Relaxed crystal structures

Ga3AlN4 (Cm), relaxed in B3LYP:
{"group": "Cm", "cell": {"a": 11.738, "b": 3.187, "c": 5.519, "beta": 118.05}, "sites": [["Ga", "2a", 0, 0, 0], ["Ga", "2a", 0.2488, 0, 0.5821], ["Ga", "2a", 0.4976, 0, 0.4964], ["Al", "2a", 0.7482, 0, 0.0809], ["N", "2a", 0.191, 0, 0.1833], ["N", "2a", 0.4379, 0, 0.7714], ["N", "2a", 0.6879, 0, 0.6945], ["N", "2a", 0.9328, 0, 0.2648]]}

Ba2ZnN2 (I4/mmm), relaxed in B3LYP:
{"group": "I4/mmm", "cell": {"a": 4.233, "c": 13.088}, "sites": [["Ba", "4e", 0, 0, 0.3424], ["Zn", "2a", 0, 0, 0], ["N", "4e", 0, 0, 0.1406]]}

LiSrN (P42/mmc), relaxed in B3LYP:
{"group": "P4_2/mmc", "cell": {"a": 3.918, "c": 7.12}, "sites": [["Li", "2a", 0, 0, 0], ["Sr", "2f", 0.5, 0.5, 0.25], ["N", "2c", 0, 0.5, 0]]}

Y2ScN3 (P-3m1), relaxed in B3LYP:
{"group": "P-3m1", "cell": {"a": 3.392, "c": 8.301}, "sites": [["Y", "2d", "1/3", "2/3", 0.3267], ["Sc", "1a", 0, 0, 0], ["N", "1b", 0, 0, 0.5], ["N", "2d", "1/3", "2/3", 0.8455]]}

Y2ScN3 (C2/m), relaxed in B3LYP:
{"group": "C2/m", "cell": {"a": 5.879, "b": 10.182, "c": 5.873, "beta": 109.48}, "sites": [["Sc", "4g", 0, 0.1663, 0], ["Y", "2b", 0, 0.5, 0], ["Y", "2c", 0, 0, 0.5], ["Y", "4h", 0, 0.6682, 0.5], ["N", "4i", 0.2382, 0, 0.2407], ["N", "8j", 0.2513, 0.3291, 0.2409]]}
